Relaxed structures from a DFT study of the Σ7 (111) twist grain boundary in diamond-cubic Ge

They can include metastable forms and reference structures, such as a clean host or a free molecule. Learned potentials proposed many of the starting structures, and made any amorphous part.

One form of the boundary (Ge140), relaxed in r2SCAN:
140
Lattice="10.6201 0 -0.0002 5.31 9.1972 -0.0005 -1.5193 3.9582 33.1179" pbc="T T T"
Ge 6.872 1.36 1.212
Ge 3.033 2.65 1.175
Ge 9.873 3.961 1.22
Ge 9.057 7.829 1.229
Ge 5.312 9.202 1.22
Ge 6.054 5.239 1.265
Ge 12.901 6.553 1.281
Ge 4.559 0.854 1.847
Ge 11.391 2.193 2.012
Ge 13.667 8.774 2.031
Ge 7.612 3.529 2.113
Ge 3.78 4.8 2.13
Ge 10.621 6.136 2.106
Ge 6.78 7.44 2.089
Ge 4.563 0.843 4.239
Ge 0.793 2.181 4.461
Ge 13.672 8.783 4.48
Ge 7.617 3.51 4.594
Ge 3.751 4.782 4.618
Ge 10.616 6.148 4.586
Ge 6.75 7.451 4.556
Ge 5.296 2.959 5.221
Ge 7.668 9.623 5.222
Ge 11.397 8.399 5.254
Ge 9.181 1.752 5.356
Ge 12.063 4.33 5.426
Ge 8.308 5.761 5.378
Ge 4.461 7.01 5.421
Ge 5.043 2.071 7.464
Ge 11.463 9.04 7.642
Ge 8.28 9.892 7.586
Ge 9.442 1.801 7.83
Ge 8.328 6.036 7.824
Ge 11.778 4.122 7.892
Ge 4.179 7.088 7.901
Ge 1.158 1.795 8.657
Ge 9.446 4.121 8.729
Ge 9.487 8.03 8.667
Ge 13.635 9.083 8.74
Ge 6.156 6.072 8.924
Ge 2.969 5.222 8.966
Ge 5.039 3.845 9.089
Ge 1.442 1.583 11.121
Ge 9.771 8.105 11.15
Ge 9.185 4.171 11.203
Ge 13.612 9.36 11.188
Ge 5.291 2.956 11.332
Ge 2.361 5.492 11.329
Ge 6.091 6.714 11.312
Ge 9.053 10.332 11.944
Ge 7.614 2.423 11.964
Ge 12.063 7.66 12.012
Ge 5.3 8.968 11.966
Ge 0.801 3.732 12.085
Ge 8.365 6.332 12.095
Ge 4.563 5.069 12.314
Ge 7.606 2.418 14.445
Ge 5.297 8.983 14.443
Ge 9.079 10.31 14.433
Ge 0.785 3.715 14.529
Ge 8.364 6.343 14.548
Ge 12.098 7.668 14.482
Ge 4.559 5.058 14.704
Ge 9.866 1.971 15.321
Ge 10.64 5.888 15.343
Ge 3.761 7.274 15.333
Ge 7.564 8.56 15.281
Ge 11.366 9.887 15.258
Ge 3.04 3.264 15.396
Ge 6.861 4.584 15.381
Ge 7.549 8.57 17.737
Ge 11.37 9.89 17.722
Ge 6.846 4.594 17.838
Ge 10.649 5.88 17.785
Ge 3.771 7.266 17.775
Ge 4.544 11.183 17.797
Ge 3.044 3.267 17.86
Ge 9.852 8.096 18.414
Ge 2.313 5.486 18.636
Ge 6.046 6.811 18.57
Ge 13.625 9.439 18.589
Ge 5.331 2.844 18.685
Ge 9.113 4.171 18.675
Ge 6.805 10.736 18.673
Ge 9.847 8.085 20.804
Ge 6.045 6.822 21.024
Ge 13.609 9.422 21.033
Ge 2.347 5.494 21.107
Ge 5.357 2.822 21.174
Ge 9.11 4.186 21.152
Ge 6.797 10.731 21.154
Ge 8.32 6.44 21.806
Ge 12.05 7.662 21.789
Ge 9.12 10.198 21.786
Ge 0.798 3.794 21.93
Ge 5.225 8.983 21.915
Ge 4.639 5.049 21.969
Ge 12.969 11.571 21.997
Ge 9.371 9.309 24.029
Ge 8.254 7.082 24.194
Ge 11.442 7.932 24.152
Ge 0.775 4.071 24.378
Ge 4.964 9.033 24.389
Ge 4.924 5.124 24.451
Ge 13.253 11.359 24.461
Ge 10.231 6.066 25.217
Ge 2.632 9.032 25.226
Ge 6.082 7.118 25.294
Ge 4.968 11.353 25.288
Ge 6.131 3.262 25.532
Ge 2.947 4.114 25.476
Ge 9.367 11.083 25.654
Ge 9.95 6.144 27.697
Ge 6.102 7.393 27.74
Ge 2.347 8.824 27.692
Ge 5.229 11.402 27.762
Ge 6.742 3.531 27.896
Ge 3.013 4.755 27.864
Ge 9.115 10.195 27.897
Ge 3.795 7.006 28.532
Ge 10.659 8.372 28.5
Ge 6.793 9.644 28.524
Ge 0.739 4.371 28.638
Ge 7.66 5.703 28.563
Ge 13.618 10.973 28.657
Ge 9.847 12.311 28.879
Ge 7.631 5.714 31.029
Ge 3.789 7.018 31.012
Ge 10.63 8.354 30.988
Ge 6.798 9.625 31.005
Ge 0.743 4.38 31.087
Ge 3.019 10.961 31.107
Ge 9.851 12.3 31.271
Ge 1.51 6.601 31.837
Ge 9.099 3.952 31.898
Ge 5.353 5.325 31.889
Ge 8.356 7.915 31.853
Ge 4.537 9.193 31.899
Ge 11.377 10.504 31.943
Ge 7.538 11.794 31.906

One form of the boundary (Ge140), relaxed in r2SCAN:
140
Lattice="10.6201 0 -0.001 5.31 9.1972 -0.0008 -4.9142 -1.0821 33.1235" pbc="T T T"
Ge 5.301 0.011 1.228
Ge 1.49 1.28 1.227
Ge 8.351 2.618 1.187
Ge 4.567 3.967 1.228
Ge 11.38 5.239 1.223
Ge 14.434 7.907 1.235
Ge 7.575 6.569 1.272
Ge 6.079 2.211 2.035
Ge 2.297 3.464 1.975
Ge 9.105 4.793 2.016
Ge 12.143 7.464 1.99
Ge 9.836 0.891 2.098
Ge 5.298 6.151 2.131
Ge 8.34 8.752 2.089
Ge 2.312 3.449 4.398
Ge 9.142 4.783 4.449
Ge 12.127 7.472 4.426
Ge 6.089 2.223 4.498
Ge 9.81 0.891 4.572
Ge 5.294 6.163 4.631
Ge 8.337 8.75 4.567
Ge 2.947 5.659 5.233
Ge 10.695 3.053 5.295
Ge 6.887 4.417 5.343
Ge 9.879 6.949 5.267
Ge 7.508 0.458 5.402
Ge 3.845 1.734 5.35
Ge 6.038 8.396 5.422
Ge 12.654 5.41 7.478
Ge 10.434 6.532 7.62
Ge 11.275 3.328 7.676
Ge 4.001 1.507 7.824
Ge 7.128 4.552 7.804
Ge 7.176 0.625 7.885
Ge 5.958 8.677 7.882
Ge 5.996 2.656 8.738
Ge 9.422 4.552 8.676
Ge 10.478 8.664 8.674
Ge 1.792 1.466 8.759
Ge 6.09 6.465 8.896
Ge 14.356 8.794 8.937
Ge 3.597 6.313 9.091
Ge 9.629 4.343 11.133
Ge 2.026 1.61 11.22
Ge 5.88 2.908 11.21
Ge 10.456 8.296 11.158
Ge 8.959 0.288 11.288
Ge 2.924 5.649 11.336
Ge 6.618 6.83 11.281
Ge 1.312 3.867 11.92
Ge 8.181 2.525 11.989
Ge 8.938 6.517 11.996
Ge 0.575 -0.156 12.121
Ge 4.33 1.214 12.056
Ge 12.69 7.805 12.138
Ge 5.155 5.086 12.173
Ge 1.318 3.858 14.417
Ge 4.344 1.223 14.515
Ge 8.186 2.525 14.465
Ge 8.932 6.495 14.47
Ge 0.58 -0.124 14.558
Ge 5.15 5.1 14.599
Ge 12.686 7.79 14.576
Ge 6.639 0.807 15.325
Ge -0.166 2.1 15.31
Ge 3.557 3.395 15.34
Ge 7.459 4.716 15.326
Ge 11.179 6.013 15.342
Ge 4.363 7.312 15.346
Ge 8.164 8.655 15.341
Ge 2.848 -0.541 17.782
Ge 6.649 0.803 17.777
Ge -0.166 2.101 17.781
Ge 3.554 3.398 17.796
Ge 7.456 4.719 17.783
Ge 11.179 6.014 17.813
Ge 4.373 7.308 17.798
Ge -1.673 0.324 18.547
Ge 5.863 3.014 18.524
Ge 6.669 6.892 18.608
Ge 10.433 8.238 18.565
Ge 2.081 1.619 18.653
Ge 9.695 4.257 18.706
Ge 2.827 5.589 18.658
Ge 5.858 3.028 20.95
Ge -1.677 0.309 20.985
Ge 10.437 8.271 21.002
Ge 2.075 1.597 21.127
Ge 2.832 5.589 21.134
Ge 6.683 6.9 21.067
Ge 9.701 4.248 21.203
Ge 4.395 1.284 21.842
Ge 8.088 2.465 21.787
Ge 2.054 7.826 21.835
Ge 5.133 5.206 21.913
Ge 8.986 6.505 21.903
Ge 0.557 -0.181 21.965
Ge 1.384 3.771 21.99
Ge 7.416 1.801 24.032
Ge -3.343 -0.68 24.186
Ge 4.923 1.649 24.227
Ge 0.535 -0.55 24.448
Ge 1.591 3.562 24.447
Ge 5.017 5.458 24.385
Ge 9.221 6.648 24.364
Ge 5.055 -0.563 25.241
Ge 3.837 7.489 25.238
Ge 3.884 3.563 25.319
Ge 7.012 6.608 25.299
Ge -0.262 4.786 25.447
Ge 0.579 1.583 25.503
Ge -1.641 2.704 25.645
Ge 4.975 -0.281 27.701
Ge 3.505 7.656 27.721
Ge 4.126 3.697 27.78
Ge 0.318 5.062 27.828
Ge 7.168 6.381 27.772
Ge 1.134 1.165 27.856
Ge 8.066 2.455 27.89
Ge 5.719 1.951 28.492
Ge 2.675 -0.636 28.556
Ge 4.924 5.891 28.625
Ge 1.203 7.223 28.551
Ge -1.114 0.642 28.697
Ge 1.871 3.331 28.674
Ge 8.701 4.666 28.725
Ge 2.673 -0.637 31.034
Ge 5.715 1.963 30.992
Ge 1.177 7.224 31.025
Ge -1.13 0.651 31.133
Ge 1.908 3.322 31.107
Ge 8.716 4.65 31.148
Ge 4.934 5.903 31.088
Ge -3.421 0.207 31.888
Ge 3.438 1.545 31.851
Ge -0.367 2.875 31.9
Ge 6.446 4.147 31.895
Ge 2.662 5.496 31.936
Ge 9.523 6.834 31.896
Ge 5.712 8.103 31.895

One form of the boundary (Ge154), relaxed in r2SCAN:
154
Lattice="10.6201 0 0.0028 5.31 9.1972 0.0025 1.4939 2.6128 36.3288" pbc="T T T"
Ge 7.597 0.415 0.435
Ge 3.782 1.763 0.424
Ge 10.615 3.049 0.402
Ge 6.827 4.383 0.415
Ge 13.668 5.69 0.434
Ge 9.86 7.019 0.386
Ge 6.068 8.34 0.443
Ge 10.596 3.053 2.849
Ge 9.859 7 2.836
Ge 7.616 0.336 2.91
Ge 3.783 1.75 2.878
Ge 6.822 4.387 2.857
Ge 13.706 5.752 2.903
Ge 5.964 8.339 2.916
Ge 8.3 2.584 3.63
Ge 11.414 5.241 3.617
Ge 7.567 6.615 3.626
Ge 1.502 1.333 3.707
Ge 4.565 3.934 3.707
Ge 10.598 9.177 3.698
Ge 14.406 7.87 4.039
Ge 8.279 2.597 6.067
Ge 11.404 5.22 6.056
Ge 7.574 6.618 6.064
Ge 1.497 1.419 6.172
Ge 4.631 3.886 6.17
Ge 10.514 9.134 6.164
Ge 9.086 4.81 6.758
Ge 6.071 2.035 7.027
Ge 2.377 3.594 7.026
Ge 8.191 8.81 7.024
Ge 11.888 7.343 7.148
Ge 9.878 1.117 7.154
Ge 5.492 5.975 7.152
Ge 14.394 7.876 7.319
Ge 9.084 4.812 9.215
Ge 9.875 2.372 9.381
Ge 6.577 5.345 9.376
Ge 10.801 6.715 9.371
Ge 6.071 1.455 9.504
Ge 2.876 3.878 9.505
Ge 7.685 9.096 9.504
Ge 14.391 7.874 9.772
Ge 1.494 2.072 10.359
Ge 5.2 3.555 10.357
Ge 9.939 8.8 10.358
Ge 8.276 0.89 10.468
Ge 12.877 6.069 10.466
Ge 6.091 7.468 10.465
Ge 9.081 4.806 12.473
Ge 1.493 2.16 12.825
Ge 5.276 3.517 12.822
Ge 9.87 8.757 12.823
Ge 12.861 6.076 12.899
Ge 6.099 7.452 12.902
Ge 13.602 10.1 12.909
Ge 3.777 1.744 13.643
Ge 7.595 3.149 13.61
Ge 11.26 4.351 13.605
Ge 8.392 6.926 13.6
Ge 4.539 5.698 13.673
Ge 12.122 8.3 13.682
Ge 15.902 9.633 13.681
Ge 3.786 1.746 16.097
Ge 7.567 3.082 16.083
Ge 11.35 4.356 16.074
Ge 4.544 5.693 16.118
Ge 8.357 6.993 16.072
Ge 12.127 8.307 16.131
Ge 15.918 9.635 16.132
Ge 6.061 1.312 16.934
Ge 9.832 2.632 16.946
Ge 3.011 3.935 16.916
Ge 6.824 5.266 16.933
Ge 10.609 6.542 16.939
Ge 7.589 9.179 16.922
Ge 14.407 7.878 16.961
Ge 9.845 2.635 19.406
Ge 3.027 3.937 19.367
Ge 6.825 5.272 19.389
Ge 10.61 6.549 19.395
Ge 14.422 7.88 19.412
Ge 7.601 9.183 19.382
Ge 11.373 10.503 19.394
Ge 1.515 2.18 20.196
Ge 5.306 3.507 20.197
Ge 12.89 6.121 20.21
Ge 9.866 8.733 20.245
Ge 13.648 10.068 20.231
Ge 9.076 4.821 20.256
Ge 6.084 7.459 20.254
Ge 1.532 2.181 22.647
Ge 5.311 3.515 22.646
Ge 9.042 4.889 22.728
Ge 12.894 6.117 22.656
Ge 6.174 7.463 22.723
Ge 9.838 8.665 22.718
Ge 13.656 10.07 22.685
Ge 3.831 1.714 23.42
Ge 11.335 4.363 23.426
Ge 4.572 5.738 23.429
Ge 7.564 3.057 23.505
Ge 12.158 8.297 23.506
Ge 15.941 9.654 23.503
Ge 8.353 7.009 23.856
Ge 11.342 4.346 25.864
Ge 4.556 5.745 25.863
Ge 9.158 10.925 25.861
Ge 7.495 3.014 25.971
Ge 12.233 8.26 25.971
Ge 15.94 9.742 25.969
Ge 3.043 3.94 26.557
Ge 9.749 2.719 26.824
Ge 14.558 7.937 26.823
Ge 11.363 10.36 26.824
Ge 7.559 9.443 26.947
Ge 6.633 5.099 26.957
Ge 10.856 6.469 26.952
Ge 8.349 7.003 27.114
Ge 3.039 3.939 29.009
Ge 5.546 4.471 29.18
Ge 11.941 5.84 29.177
Ge 7.556 10.698 29.174
Ge 9.242 3.004 29.304
Ge 15.057 8.22 29.302
Ge 11.362 9.779 29.301
Ge 8.348 7.004 29.57
Ge 6.919 2.681 30.164
Ge 12.802 7.928 30.158
Ge 15.937 10.396 30.156
Ge 9.86 5.196 30.264
Ge 6.03 6.595 30.272
Ge 9.155 9.217 30.261
Ge 3.028 3.945 32.289
Ge 6.835 2.638 32.63
Ge 12.869 7.881 32.621
Ge 15.931 10.482 32.621
Ge 9.867 5.199 32.702
Ge 6.02 6.573 32.711
Ge 9.133 9.231 32.698
Ge 11.47 3.475 33.412
Ge 3.728 6.062 33.425
Ge 13.651 10.065 33.45
Ge 9.818 11.479 33.418
Ge 7.575 4.815 33.493
Ge 10.612 7.427 33.471
Ge 6.838 8.761 33.479
Ge 11.366 3.474 35.885
Ge 7.573 4.795 35.942
Ge 3.765 6.124 35.894
Ge 10.607 7.431 35.913
Ge 6.819 8.765 35.927
Ge 13.652 10.051 35.904
Ge 9.837 11.399 35.893
